Relaxed structures from a DFT study of an adlayer of (CH3)3CN on Mo(110)

They can include metastable forms and reference structures, such as a clean host or a free molecule. Learned potentials proposed many of the starting structures, and made any amorphous part.

A slab (C4H9Mo64N), relaxed in rev-vdW-DF2 with the first 32 atoms held:
78
Lattice="10.9074 0 0 -3.6358 10.2836 0 0 0 25" pbc="T T F"
Mo 0 0 6
Mo 2.727 0 6
Mo 5.454 0 6
Mo 8.181 0 6
Mo -0.909 2.571 6
Mo 1.818 2.571 6
Mo 4.545 2.571 6
Mo 7.272 2.571 6
Mo -1.818 5.142 6
Mo 0.909 5.142 6
Mo 3.636 5.142 6
Mo 6.363 5.142 6
Mo -2.727 7.713 6
Mo 0 7.713 6
Mo 2.727 7.713 6
Mo 5.454 7.713 6
Mo 0.909 1.285 8.226
Mo 3.636 1.285 8.226
Mo 6.363 1.285 8.226
Mo 9.089 1.285 8.226
Mo 0 3.856 8.226
Mo 2.727 3.856 8.226
Mo 5.454 3.856 8.226
Mo 8.181 3.856 8.226
Mo -0.909 6.427 8.226
Mo 1.818 6.427 8.226
Mo 4.545 6.427 8.226
Mo 7.272 6.427 8.226
Mo -1.818 8.998 8.226
Mo 0.909 8.998 8.226
Mo 3.636 8.998 8.226
Mo 6.363 8.998 8.226
Mo -1.796 5.154 10.43
Mo 1.814 10.258 10.428
Mo 2.725 -0.001 10.465
Mo 8.172 0 10.475
Mo 10.903 0.004 10.459
Mo -0.913 2.579 10.476
Mo 1.819 2.572 10.461
Mo 4.551 2.562 10.474
Mo 7.269 2.575 10.482
Mo 0.913 5.143 10.459
Mo 3.636 5.142 10.456
Mo 6.373 5.139 10.475
Mo -2.726 7.715 10.464
Mo 0 7.712 10.463
Mo 2.728 7.71 10.46
Mo 5.453 7.712 10.46
Mo 9.183 1.222 12.624
Mo 0.909 1.295 12.611
Mo 3.641 1.275 12.586
Mo -0.029 3.854 12.605
Mo 2.733 3.854 12.598
Mo -0.91 6.402 12.593
Mo 1.826 6.422 12.599
Mo 4.551 6.423 12.601
Mo 7.28 6.43 12.584
Mo -1.811 8.994 12.592
Mo 0.932 9.01 12.595
Mo 3.629 9.027 12.602
Mo 6.354 8.998 12.61
Mo 6.367 1.291 12.659
Mo 8.182 3.849 12.662
Mo 5.408 3.893 12.65
N 6.812 2.89 13.932
H 8.856 1.899 15.385
C 6.895 2.854 15.427
H 7.486 0.752 15.53
H 8.416 4.42 15.542
H 5.111 1.614 15.636
H 6.737 5.021 15.64
H 4.79 3.367 15.697
C 7.861 1.739 15.845
C 7.41 4.204 15.943
C 5.499 2.579 16
H 7.997 1.727 16.937
H 7.476 4.193 17.041
H 5.538 2.55 17.099

A slab (C4H9Mo64N), relaxed in rev-vdW-DF2 with the first 32 atoms held:
78
Lattice="10.9074 0 0 -3.6358 10.2836 0 0 0 25" pbc="T T F"
Mo 0 0 6
Mo 2.727 0 6
Mo 5.454 0 6
Mo 8.181 0 6
Mo -0.909 2.571 6
Mo 1.818 2.571 6
Mo 4.545 2.571 6
Mo 7.272 2.571 6
Mo -1.818 5.142 6
Mo 0.909 5.142 6
Mo 3.636 5.142 6
Mo 6.363 5.142 6
Mo -2.727 7.713 6
Mo 0 7.713 6
Mo 2.727 7.713 6
Mo 5.454 7.713 6
Mo 0.909 1.285 8.226
Mo 3.636 1.285 8.226
Mo 6.363 1.285 8.226
Mo 9.089 1.285 8.226
Mo 0 3.856 8.226
Mo 2.727 3.856 8.226
Mo 5.454 3.856 8.226
Mo 8.181 3.856 8.226
Mo -0.909 6.427 8.226
Mo 1.818 6.427 8.226
Mo 4.545 6.427 8.226
Mo 7.272 6.427 8.226
Mo -1.818 8.998 8.226
Mo 0.909 8.998 8.226
Mo 3.636 8.998 8.226
Mo 6.363 8.998 8.226
Mo 1.84 2.583 10.429
Mo 5.45 7.688 10.43
Mo 2.724 0.008 10.474
Mo 5.455 0.001 10.46
Mo 10.903 0.002 10.482
Mo -0.898 2.568 10.475
Mo 4.548 2.571 10.46
Mo 7.272 2.57 10.456
Mo -1.818 5.141 10.461
Mo 0.909 5.144 10.465
Mo 3.637 5.142 10.464
Mo 6.363 5.138 10.459
Mo -0.005 7.716 10.458
Mo 2.725 7.712 10.464
Mo 8.172 7.713 10.476
Mo 4.551 10.275 10.475
Mo 3.605 1.282 12.602
Mo 6.369 1.282 12.601
Mo 2.724 3.83 12.595
Mo 0.011 3.855 12.586
Mo 5.461 3.85 12.599
Mo 8.186 3.851 12.598
Mo -0.918 6.424 12.61
Mo 1.824 6.422 12.592
Mo 4.569 6.438 12.593
Mo 7.264 6.455 12.606
Mo -1.727 8.931 12.622
Mo 0.907 9.007 12.61
Mo 3.637 8.989 12.584
Mo 0.905 1.278 12.66
Mo 9.04 1.316 12.65
Mo 6.37 9 12.662
N 10.453 0.326 13.934
C 10.515 0.263 15.429
H -2.552 8.939 15.405
H 1.791 0.298 15.521
H 0.281 2.329 15.629
H 5.818 8.64 15.552
H 4.759 10.074 15.649
H 9.417 2.13 15.698
C -2.681 9.944 15.849
C -0.53 1.681 15.998
C 5.736 9.665 15.951
H -2.626 9.835 16.943
H 5.768 9.61 17.049
H -0.485 1.655 17.098

A slab (C4H9Mo64N), relaxed in rev-vdW-DF2 with the first 32 atoms held:
78
Lattice="10.9074 0 0 -3.6358 10.2836 0 0 0 25" pbc="T T F"
Mo 0 0 6
Mo 2.727 0 6
Mo 5.454 0 6
Mo 8.181 0 6
Mo -0.909 2.571 6
Mo 1.818 2.571 6
Mo 4.545 2.571 6
Mo 7.272 2.571 6
Mo -1.818 5.142 6
Mo 0.909 5.142 6
Mo 3.636 5.142 6
Mo 6.363 5.142 6
Mo -2.727 7.713 6
Mo 0 7.713 6
Mo 2.727 7.713 6
Mo 5.454 7.713 6
Mo 0.909 1.285 8.226
Mo 3.636 1.285 8.226
Mo 6.363 1.285 8.226
Mo 9.089 1.285 8.226
Mo 0 3.856 8.226
Mo 2.727 3.856 8.226
Mo 5.454 3.856 8.226
Mo 8.181 3.856 8.226
Mo -0.909 6.427 8.226
Mo 1.818 6.427 8.226
Mo 4.545 6.427 8.226
Mo 7.272 6.427 8.226
Mo -1.818 8.998 8.226
Mo 0.909 8.998 8.226
Mo 3.636 8.998 8.226
Mo 6.363 8.998 8.226
Mo 9.977 2.56 10.431
Mo 2.731 7.738 10.429
Mo 2.727 0.001 10.46
Mo 5.453 0.003 10.46
Mo 8.18 0.001 10.463
Mo 1.808 2.574 10.475
Mo 4.544 2.571 10.456
Mo 7.267 2.57 10.459
Mo -1.814 5.134 10.476
Mo 0.912 5.138 10.483
Mo 6.362 5.141 10.461
Mo 3.63 5.151 10.475
Mo -2.722 7.709 10.459
Mo 0.009 7.713 10.474
Mo 5.455 7.714 10.465
Mo 7.271 10.281 10.464
Mo 0.9 1.283 12.583
Mo 3.63 1.29 12.6
Mo 6.354 1.29 12.599
Mo 9.091 1.311 12.593
Mo 2.772 3.819 12.65
Mo 5.448 3.859 12.598
Mo 8.209 3.859 12.605
Mo 4.539 6.437 12.586
Mo 7.272 6.418 12.611
Mo -1.002 6.491 12.623
Mo -1.809 8.999 12.61
Mo 0.915 8.968 12.601
Mo 3.613 8.987 12.595
Mo 6.355 9.002 12.592
Mo -0.002 3.865 12.663
Mo 1.814 6.421 12.661
N 1.371 4.82 13.933
C 1.292 4.85 15.428
H -0.624 5.894 15.401
H -0.299 3.354 15.532
H 0.798 6.976 15.542
H 1.351 2.677 15.633
H 3.13 6.006 15.649
H 3.372 4.24 15.682
C 0.714 3.523 15.937
C 0.38 6.007 15.856
C 2.701 5.054 16
H 0.251 6.02 16.949
H 0.645 3.532 17.035
H 2.667 5.069 17.1

A slab (C8H18Mo64N2), relaxed in rev-vdW-DF2 with the first 32 atoms held:
92
Lattice="10.9074 0 0 -3.6358 10.2836 0 0 0 25" pbc="T T F"
Mo 0 0 6
Mo 2.727 0 6
Mo 5.454 0 6
Mo 8.181 0 6
Mo -0.909 2.571 6
Mo 1.818 2.571 6
Mo 4.545 2.571 6
Mo 7.272 2.571 6
Mo -1.818 5.142 6
Mo 0.909 5.142 6
Mo 3.636 5.142 6
Mo 6.363 5.142 6
Mo -2.727 7.713 6
Mo 0 7.713 6
Mo 2.727 7.713 6
Mo 5.454 7.713 6
Mo 0.909 1.285 8.226
Mo 3.636 1.285 8.226
Mo 6.363 1.285 8.226
Mo 9.089 1.285 8.226
Mo 0 3.856 8.226
Mo 2.727 3.856 8.226
Mo 5.454 3.856 8.226
Mo 8.181 3.856 8.226
Mo -0.909 6.427 8.226
Mo 1.818 6.427 8.226
Mo 4.545 6.427 8.226
Mo 7.272 6.427 8.226
Mo -1.818 8.998 8.226
Mo 0.909 8.998 8.226
Mo 3.636 8.998 8.226
Mo 6.363 8.998 8.226
Mo 1.835 2.56 10.398
Mo 5.471 7.702 10.398
Mo 2.723 0.005 10.473
Mo 5.455 -0.001 10.456
Mo 10.904 0.002 10.481
Mo -0.901 2.566 10.475
Mo 4.539 2.573 10.477
Mo 7.268 2.573 10.45
Mo -1.817 5.141 10.456
Mo 0.915 5.137 10.477
Mo 3.632 5.144 10.481
Mo 6.359 5.147 10.473
Mo -0.004 7.714 10.45
Mo 2.735 7.708 10.475
Mo 8.174 7.715 10.477
Mo 4.551 10.279 10.477
Mo 3.603 1.307 12.614
Mo 6.361 1.279 12.607
Mo 0.018 3.841 12.573
Mo 5.554 3.783 12.626
Mo 8.182 3.859 12.602
Mo -0.911 6.421 12.607
Mo 7.238 6.449 12.614
Mo -1.718 8.925 12.626
Mo 0.91 9.001 12.603
Mo 3.654 8.983 12.573
Mo 0.926 1.299 12.656
Mo 9.053 1.306 12.651
Mo 2.72 3.828 12.662
Mo 1.781 6.448 12.651
Mo 4.562 6.441 12.656
Mo 6.356 8.97 12.662
N 10.486 0.304 13.92
N 3.214 5.447 13.919
C 10.542 0.241 15.415
H 4.918 3.955 15.396
C 3.269 5.383 15.414
H -2.358 9.089 15.396
H 1.801 0.511 15.534
H 2.434 3.369 15.52
H 5.434 5.664 15.533
H 6.062 8.515 15.526
H 0.068 2.369 15.621
H 1.215 4.674 15.617
H 3.69 7.513 15.625
H 4.849 9.826 15.617
H 9.239 1.973 15.678
H 1.957 7.107 15.677
C 4.67 4.935 15.848
C -2.602 10.07 15.849
C 2.23 4.376 15.925
C 5.862 9.524 15.927
C 10.242 1.633 15.986
C 2.96 6.772 15.987
H 4.723 4.822 16.943
H -2.55 9.958 16.943
H 2.26 4.317 17.024
H 5.891 9.467 17.027
H 10.28 1.611 17.087
H 2.997 6.749 17.087

A slab (C8H18Mo64N2), relaxed in rev-vdW-DF2 with the first 32 atoms held:
92
Lattice="10.9074 0 0 -3.6358 10.2836 0 0 0 25" pbc="T T F"
Mo 0 0 6
Mo 2.727 0 6
Mo 5.454 0 6
Mo 8.181 0 6
Mo -0.909 2.571 6
Mo 1.818 2.571 6
Mo 4.545 2.571 6
Mo 7.272 2.571 6
Mo -1.818 5.142 6
Mo 0.909 5.142 6
Mo 3.636 5.142 6
Mo 6.363 5.142 6
Mo -2.727 7.713 6
Mo 0 7.713 6
Mo 2.727 7.713 6
Mo 5.454 7.713 6
Mo 0.909 1.285 8.226
Mo 3.636 1.285 8.226
Mo 6.363 1.285 8.226
Mo 9.089 1.285 8.226
Mo 0 3.856 8.226
Mo 2.727 3.856 8.226
Mo 5.454 3.856 8.226
Mo 8.181 3.856 8.226
Mo -0.909 6.427 8.226
Mo 1.818 6.427 8.226
Mo 4.545 6.427 8.226
Mo 7.272 6.427 8.226
Mo -1.818 8.998 8.226
Mo 0.909 8.998 8.226
Mo 3.636 8.998 8.226
Mo 6.363 8.998 8.226
Mo -0.893 2.558 10.398
Mo 2.743 7.7 10.398
Mo 2.728 -0.001 10.456
Mo 8.177 0.003 10.482
Mo 10.903 0.005 10.477
Mo 1.812 2.573 10.473
Mo 4.542 2.574 10.45
Mo 7.278 2.567 10.477
Mo -1.81 5.136 10.475
Mo 0.906 5.145 10.481
Mo 3.631 5.147 10.477
Mo 6.364 5.141 10.456
Mo 0.007 7.708 10.477
Mo 5.448 7.715 10.473
Mo 8.178 7.715 10.45
Mo 1.825 10.278 10.475
Mo 0.878 1.31 12.614
Mo 3.633 1.284 12.602
Mo 2.829 3.787 12.626
Mo 8.201 3.844 12.573
Mo 5.459 3.861 12.607
Mo 7.269 6.425 12.603
Mo 4.514 6.452 12.614
Mo 6.465 8.928 12.626
Mo -1.812 9.002 12.607
Mo 0.93 8.986 12.573
Mo 6.331 1.314 12.651
Mo 9.114 1.301 12.662
Mo -0.007 3.836 12.656
Mo 1.843 6.443 12.662
Mo -0.94 6.455 12.651
Mo 3.629 8.978 12.656
N 7.752 0.298 13.92
N 0.482 5.437 13.919
C 7.829 0.269 15.415
H 2.449 4.311 15.395
C 0.562 5.405 15.414
H 6.09 9.476 15.403
H 9.448 1.729 15.523
H 1.002 3.266 15.531
H 2.194 6.851 15.52
H 4.653 8.418 15.535
H 7.811 2.442 15.615
H -1.314 4.312 15.627
H 0.563 7.577 15.619
H 2.327 9.443 15.625
H 5.764 0.929 15.674
H -1.496 6.083 15.68
C 1.442 4.226 15.847
C 8.43 1.585 15.926
C 1.176 6.715 15.926
C 5.083 9.382 15.852
C 6.416 0.096 15.986
C -0.851 5.244 15.989
H 1.566 4.212 16.941
H 5.203 9.37 16.947
H 8.494 1.577 17.025
H 1.243 6.705 17.025
H 6.448 0.072 17.087
H -0.817 5.217 17.089

A slab (C8H18Mo64N2), relaxed in rev-vdW-DF2 with the first 32 atoms held:
92
Lattice="10.9074 0 0 -3.6358 10.2836 0 0 0 25" pbc="T T F"
Mo 0 0 6
Mo 2.727 0 6
Mo 5.454 0 6
Mo 8.181 0 6
Mo -0.909 2.571 6
Mo 1.818 2.571 6
Mo 4.545 2.571 6
Mo 7.272 2.571 6
Mo -1.818 5.142 6
Mo 0.909 5.142 6
Mo 3.636 5.142 6
Mo 6.363 5.142 6
Mo -2.727 7.713 6
Mo 0 7.713 6
Mo 2.727 7.713 6
Mo 5.454 7.713 6
Mo 0.909 1.285 8.226
Mo 3.636 1.285 8.226
Mo 6.363 1.285 8.226
Mo 9.089 1.285 8.226
Mo 0 3.856 8.226
Mo 2.727 3.856 8.226
Mo 5.454 3.856 8.226
Mo 8.181 3.856 8.226
Mo -0.909 6.427 8.226
Mo 1.818 6.427 8.226
Mo 4.545 6.427 8.226
Mo 7.272 6.427 8.226
Mo -1.818 8.998 8.226
Mo 0.909 8.998 8.226
Mo 3.636 8.998 8.226
Mo 6.363 8.998 8.226
Mo 3.654 5.132 10.399
Mo -3.619 10.273 10.398
Mo 2.721 0.003 10.477
Mo 5.45 0.002 10.45
Mo -0.903 2.566 10.477
Mo 1.814 2.573 10.481
Mo 4.54 2.576 10.474
Mo 7.272 2.57 10.456
Mo 0.917 5.137 10.475
Mo 6.356 5.144 10.477
Mo 9.086 5.144 10.45
Mo 0.001 7.712 10.456
Mo 2.733 7.708 10.477
Mo 5.45 7.715 10.482
Mo 8.177 7.718 10.473
Mo 4.553 10.279 10.475
Mo 3.735 1.212 12.627
Mo 6.364 1.289 12.602
Mo 9.108 1.271 12.573
Mo 8.179 3.85 12.607
Mo 5.42 3.878 12.615
Mo -0.908 6.43 12.603
Mo 1.836 6.412 12.573
Mo 7.372 6.354 12.625
Mo -1.851 9.02 12.614
Mo 0.906 8.992 12.606
Mo 0.902 1.257 12.661
Mo -0.037 3.877 12.651
Mo 2.744 3.869 12.657
Mo 4.539 6.4 12.665
Mo 3.598 9.019 12.65
Mo 6.38 9.012 12.656
N 1.394 2.874 13.92
N 5.031 8.021 13.92
H 3.054 1.328 15.389
C 1.45 2.806 15.415
H 6.783 6.594 15.414
C 5.085 7.964 15.416
H 0.553 0.819 15.522
H 3.623 3.02 15.53
H 4.32 5.923 15.526
H 7.239 8.319 15.535
H -0.625 2.161 15.618
H 1.941 4.92 15.625
H 3.057 7.186 15.618
H 5.43 10.109 15.623
H 0.195 4.572 15.685
H 3.711 9.643 15.666
C 2.838 2.314 15.845
C 0.381 1.832 15.927
C 4.081 6.923 15.928
C 6.499 7.568 15.856
C 1.189 4.204 15.99
C 4.725 9.344 15.982
H 2.889 2.196 16.938
H 0.41 1.773 17.026
H 4.111 6.868 17.028
H 6.553 7.469 16.952
H 1.23 4.179 17.091
H 4.754 9.325 17.083

A slab (C8H18Mo64N2), relaxed in rev-vdW-DF2 with the first 32 atoms held:
92
Lattice="10.9074 0 0 -3.6358 10.2836 0 0 0 25" pbc="T T F"
Mo 0 0 6
Mo 2.727 0 6
Mo 5.454 0 6
Mo 8.181 0 6
Mo -0.909 2.571 6
Mo 1.818 2.571 6
Mo 4.545 2.571 6
Mo 7.272 2.571 6
Mo -1.818 5.142 6
Mo 0.909 5.142 6
Mo 3.636 5.142 6
Mo 6.363 5.142 6
Mo -2.727 7.713 6
Mo 0 7.713 6
Mo 2.727 7.713 6
Mo 5.454 7.713 6
Mo 0.909 1.285 8.226
Mo 3.636 1.285 8.226
Mo 6.363 1.285 8.226
Mo 9.089 1.285 8.226
Mo 0 3.856 8.226
Mo 2.727 3.856 8.226
Mo 5.454 3.856 8.226
Mo 8.181 3.856 8.226
Mo -0.909 6.427 8.226
Mo 1.818 6.427 8.226
Mo 4.545 6.427 8.226
Mo 7.272 6.427 8.226
Mo -1.818 8.998 8.226
Mo 0.909 8.998 8.226
Mo 3.636 8.998 8.226
Mo 6.363 8.998 8.226
Mo 2.726 0 10.448
Mo 8.181 0.001 10.397
Mo 0.91 5.144 10.397
Mo 6.362 5.141 10.449
Mo 10.9 0.006 10.474
Mo -0.905 2.567 10.484
Mo 1.81 2.576 10.471
Mo 4.543 2.57 10.458
Mo 7.276 2.564 10.481
Mo -1.809 5.141 10.477
Mo 3.627 5.143 10.481
Mo -2.726 7.714 10.455
Mo 0.007 7.708 10.474
Mo 2.722 7.716 10.484
Mo 5.449 7.721 10.477
Mo 1.825 10.278 10.471
Mo 3.635 1.286 12.591
Mo 6.399 1.279 12.594
Mo 5.445 3.844 12.625
Mo 2.708 3.89 12.595
Mo 8.084 3.923 12.609
Mo -0.895 6.394 12.586
Mo 4.64 6.358 12.608
Mo 7.277 6.436 12.622
Mo -1.821 8.996 12.597
Mo 0.852 9.031 12.65
Mo 6.326 9 12.587
Mo 0.957 1.244 12.651
Mo 9.084 1.256 12.67
Mo 0.029 3.862 12.662
Mo 1.793 6.415 12.671
Mo 3.63 9.026 12.663
N -0.467 2.264 13.922
N 2.283 8.032 13.924
C -0.541 2.295 15.418
H 8.524 3.464 15.414
H 4.04 6.622 15.43
C 2.33 7.978 15.419
H 8.675 0.918 15.523
H -0.896 4.449 15.532
H 1.584 5.929 15.531
H 4.481 8.351 15.54
H 10.272 0.122 15.623
H 1.378 3.312 15.638
H 0.308 7.177 15.618
H 2.661 10.125 15.633
H 1.49 1.535 15.669
H 0.945 9.649 15.658
C 9.697 1.01 15.929
C 9.538 3.509 15.856
C 1.334 6.927 15.931
C 3.747 7.596 15.865
C 0.878 2.395 15.99
C 1.957 9.355 15.985
H 9.629 1.025 17.028
H 9.427 3.531 16.951
H 1.364 6.874 17.03
H 3.8 7.506 16.961
H 0.847 2.409 17.091
H 1.975 9.334 17.085

A slab (C12H27Mo64N3), relaxed in rev-vdW-DF2 with the first 32 atoms held:
106
Lattice="10.9074 0 0 -3.6358 10.2836 0 0 0 25" pbc="T T F"
Mo 0 0 6
Mo 2.727 0 6
Mo 5.454 0 6
Mo 8.181 0 6
Mo -0.909 2.571 6
Mo 1.818 2.571 6
Mo 4.545 2.571 6
Mo 7.272 2.571 6
Mo -1.818 5.142 6
Mo 0.909 5.142 6
Mo 3.636 5.142 6
Mo 6.363 5.142 6
Mo -2.727 7.713 6
Mo 0 7.713 6
Mo 2.727 7.713 6
Mo 5.454 7.713 6
Mo 0.909 1.285 8.226
Mo 3.636 1.285 8.226
Mo 6.363 1.285 8.226
Mo 9.089 1.285 8.226
Mo 0 3.856 8.226
Mo 2.727 3.856 8.226
Mo 5.454 3.856 8.226
Mo 8.181 3.856 8.226
Mo -0.909 6.427 8.226
Mo 1.818 6.427 8.226
Mo 4.545 6.427 8.226
Mo 7.272 6.427 8.226
Mo -1.818 8.998 8.226
Mo 0.909 8.998 8.226
Mo 3.636 8.998 8.226
Mo 6.363 8.998 8.226
Mo 5.45 0.017 10.434
Mo 4.538 2.546 10.415
Mo 1.839 2.569 10.437
Mo 9.058 5.15 10.446
Mo -2.72 7.715 10.449
Mo 0 0.001 10.488
Mo 2.739 0.007 10.477
Mo -0.908 2.575 10.473
Mo 7.252 2.58 10.459
Mo 0.899 5.144 10.471
Mo 3.651 5.13 10.465
Mo 6.354 5.142 10.464
Mo 0.002 7.711 10.483
Mo 2.725 7.716 10.476
Mo 5.475 7.689 10.457
Mo 4.553 10.272 10.476
Mo 3.631 1.255 12.613
Mo 6.321 1.297 12.588
Mo 9.008 1.349 12.628
Mo 2.736 3.819 12.567
Mo 5.455 3.839 12.631
Mo 8.237 3.835 12.622
Mo -0.006 3.88 12.562
Mo 1.893 6.364 12.636
Mo -1.822 8.98 12.584
Mo 3.646 8.989 12.562
Mo 0.914 1.255 12.674
Mo -0.891 6.439 12.691
Mo 4.544 6.456 12.655
Mo 7.295 6.476 12.678
Mo 0.895 8.968 12.69
Mo 6.39 9.037 12.704
N 5.979 5.397 13.929
N 10.334 0.478 13.967
N 0.58 7.308 13.974
H 7.463 3.609 15.288
H 9.638 2.693 15.434
C 6.035 5.243 15.418
C 10.286 0.605 15.459
H 0.499 2.479 15.513
H 4.934 3.352 15.459
H 8.215 5.225 15.505
H 1.544 5.267 15.526
C 0.645 7.259 15.467
H 2.81 7.498 15.519
H 8.107 0.681 15.569
H 3.908 4.802 15.614
H -0.233 5.264 15.587
H 1.91 9.031 15.635
H 5.143 9.321 15.646
H 1.492 0.238 15.739
H 6.742 7.274 15.71
H -1.504 7.471 15.693
H -3.141 9.047 15.726
H -0.6 9.009 15.707
C 7.367 4.586 15.8
H 4.974 7.098 15.815
C -0.466 2.077 15.867
C 4.875 4.361 15.902
C 0.669 5.797 15.934
C 8.938 0.077 15.97
C -0.582 7.962 16.043
C 1.915 7.974 15.95
C 5.933 6.622 16.072
C -3.104 10.092 16.063
H 7.426 4.404 16.885
H -0.503 2.172 16.965
H 4.906 4.26 16.998
H 0.706 5.747 17.035
H 1.984 7.933 17.049
H 8.903 0.115 17.07
H -0.568 7.945 17.144
H 6.003 6.542 17.168
H -3.144 10.11 17.164

A slab (C12H27Mo64N3), relaxed in rev-vdW-DF2 with the first 32 atoms held:
106
Lattice="10.9074 0 0 -3.6358 10.2836 0 0 0 25" pbc="T T F"
Mo 0 0 6
Mo 2.727 0 6
Mo 5.454 0 6
Mo 8.181 0 6
Mo -0.909 2.571 6
Mo 1.818 2.571 6
Mo 4.545 2.571 6
Mo 7.272 2.571 6
Mo -1.818 5.142 6
Mo 0.909 5.142 6
Mo 3.636 5.142 6
Mo 6.363 5.142 6
Mo -2.727 7.713 6
Mo 0 7.713 6
Mo 2.727 7.713 6
Mo 5.454 7.713 6
Mo 0.909 1.285 8.226
Mo 3.636 1.285 8.226
Mo 6.363 1.285 8.226
Mo 9.089 1.285 8.226
Mo 0 3.856 8.226
Mo 2.727 3.856 8.226
Mo 5.454 3.856 8.226
Mo 8.181 3.856 8.226
Mo -0.909 6.427 8.226
Mo 1.818 6.427 8.226
Mo 4.545 6.427 8.226
Mo 7.272 6.427 8.226
Mo -1.818 8.998 8.226
Mo 0.909 8.998 8.226
Mo 3.636 8.998 8.226
Mo 6.363 8.998 8.226
Mo 5.445 0.02 10.437
Mo 1.836 2.574 10.434
Mo 4.524 2.557 10.415
Mo 5.472 7.687 10.446
Mo 2.73 0.014 10.477
Mo 10.905 0.002 10.482
Mo -0.904 2.571 10.476
Mo 7.256 2.582 10.465
Mo 0.896 5.146 10.476
Mo 3.651 5.126 10.458
Mo 6.366 5.134 10.464
Mo 9.061 5.155 10.458
Mo -2.727 7.72 10.45
Mo 0.001 7.714 10.489
Mo 2.731 7.716 10.472
Mo 4.551 10.276 10.471
Mo 3.611 1.272 12.613
Mo 6.325 1.283 12.567
Mo 9.006 1.336 12.636
Mo 2.754 3.821 12.588
Mo -0.011 3.863 12.562
Mo 5.44 3.856 12.631
Mo 1.906 6.371 12.626
Mo 4.507 6.475 12.62
Mo -1.832 8.989 12.583
Mo 3.661 9.001 12.562
Mo 0.887 1.264 12.689
Mo 8.211 3.866 12.655
Mo -0.878 6.468 12.707
Mo 7.31 6.467 12.678
Mo 0.878 8.995 12.675
Mo 6.369 9.019 12.692
N 6.739 4.861 13.93
N 10.335 0.412 13.973
N 0.652 7.333 13.97
H 4.533 5.587 15.305
C 6.582 4.866 15.42
H 2.987 7.411 15.418
C 10.275 0.456 15.467
H 8.093 0.571 15.535
H 9.708 2.559 15.524
H 5.23 3.147 15.479
H 5.762 6.885 15.492
C 0.802 7.331 15.46
H 2.2 9.009 15.505
H 0.558 2.281 15.62
H 6.956 2.726 15.623
H 1.602 5.303 15.569
H 5.1 9.198 15.6
H -0.172 5.387 15.656
H 8.207 6.277 15.694
H 7.614 8.814 15.685
H -0.249 9.201 15.743
H -2.183 10.212 15.693
H 8.701 4.571 15.812
C 5.482 5.864 15.802
H -1.303 7.767 15.755
C -0.425 1.899 15.947
C 6.193 3.465 15.913
C 2.143 7.965 15.858
C 5.27 10.232 15.942
C 0.757 5.885 15.973
C -3.165 9.852 16.035
C 7.903 5.286 16.065
C -0.327 8.155 16.076
H 5.306 5.867 16.89
H -0.475 1.95 17.046
H 6.097 3.462 17.011
H 2.252 7.961 16.955
H 5.215 10.252 17.042
H 0.809 5.867 17.074
H -3.178 9.857 17.137
H 7.807 5.333 17.162
H -0.281 8.129 17.176

A slab (C12H27Mo64N3), relaxed in rev-vdW-DF2 with the first 32 atoms held:
106
Lattice="10.9074 0 0 -3.6358 10.2836 0 0 0 25" pbc="T T F"
Mo 0 0 6
Mo 2.727 0 6
Mo 5.454 0 6
Mo 8.181 0 6
Mo -0.909 2.571 6
Mo 1.818 2.571 6
Mo 4.545 2.571 6
Mo 7.272 2.571 6
Mo -1.818 5.142 6
Mo 0.909 5.142 6
Mo 3.636 5.142 6
Mo 6.363 5.142 6
Mo -2.727 7.713 6
Mo 0 7.713 6
Mo 2.727 7.713 6
Mo 5.454 7.713 6
Mo 0.909 1.285 8.226
Mo 3.636 1.285 8.226
Mo 6.363 1.285 8.226
Mo 9.089 1.285 8.226
Mo 0 3.856 8.226
Mo 2.727 3.856 8.226
Mo 5.454 3.856 8.226
Mo 8.181 3.856 8.226
Mo -0.909 6.427 8.226
Mo 1.818 6.427 8.226
Mo 4.545 6.427 8.226
Mo 7.272 6.427 8.226
Mo -1.818 8.998 8.226
Mo 0.909 8.998 8.226
Mo 3.636 8.998 8.226
Mo 6.363 8.998 8.226
Mo 5.455 0.019 10.429
Mo 4.537 2.546 10.412
Mo 1.837 2.574 10.434
Mo 9.059 5.147 10.448
Mo 0.001 0.001 10.484
Mo 2.738 0.007 10.475
Mo -0.908 2.574 10.472
Mo 7.256 2.577 10.461
Mo 0.898 5.149 10.476
Mo 3.646 5.135 10.469
Mo 6.354 5.141 10.464
Mo -2.718 7.714 10.453
Mo 0.003 7.712 10.485
Mo 2.725 7.717 10.478
Mo 5.472 7.687 10.457
Mo 4.557 10.273 10.473
Mo 3.631 1.265 12.599
Mo 6.33 1.297 12.584
Mo 9.02 1.341 12.639
Mo 2.728 3.825 12.563
Mo 5.447 3.833 12.624
Mo 8.24 3.828 12.627
Mo -0.012 3.884 12.568
Mo -1.822 8.981 12.582
Mo 3.648 8.995 12.563
Mo 0.92 1.262 12.664
Mo -0.898 6.431 12.704
Mo 1.876 6.379 12.655
Mo 4.541 6.456 12.653
Mo 7.289 6.468 12.679
Mo 0.917 8.992 12.681
Mo 6.39 9.025 12.695
N 5.972 5.375 13.925
N 10.37 0.446 13.961
N 0.522 7.382 13.969
H 7.353 3.463 15.279
H 4.879 3.314 15.421
H 8.194 5.041 15.431
C 6.022 5.178 15.41
C 10.384 0.526 15.454
H 0.6 2.4 15.522
H 9.738 2.613 15.521
H 2.731 6.993 15.501
C 0.592 7.409 15.465
H 1.602 0.143 15.644
H 8.215 0.611 15.647
H 3.881 4.781 15.588
H 1.697 5.535 15.581
H -3.036 8.954 15.606
H 5.239 9.246 15.65
H 1.693 9.29 15.558
H -0.076 9.483 15.626
H -0.755 5.735 15.73
H -1.574 7.322 15.699
C 7.326 4.456 15.768
H 6.807 7.172 15.756
C -0.349 1.986 15.903
C 4.837 4.32 15.874
C 1.799 6.579 15.919
H 5.034 7.062 15.85
C -0.678 6.788 16.048
C 0.762 8.851 15.956
C -2.983 9.986 15.987
C 5.418 10.273 16
C 5.971 6.542 16.098
H 7.412 4.298 16.856
H -0.34 2.045 17.003
H 4.859 4.204 16.97
H 1.876 6.584 17.018
H -0.657 6.816 17.149
H 0.809 8.879 17.057
H -2.983 9.957 17.088
H 5.424 10.278 17.102
H 6.035 6.433 17.192
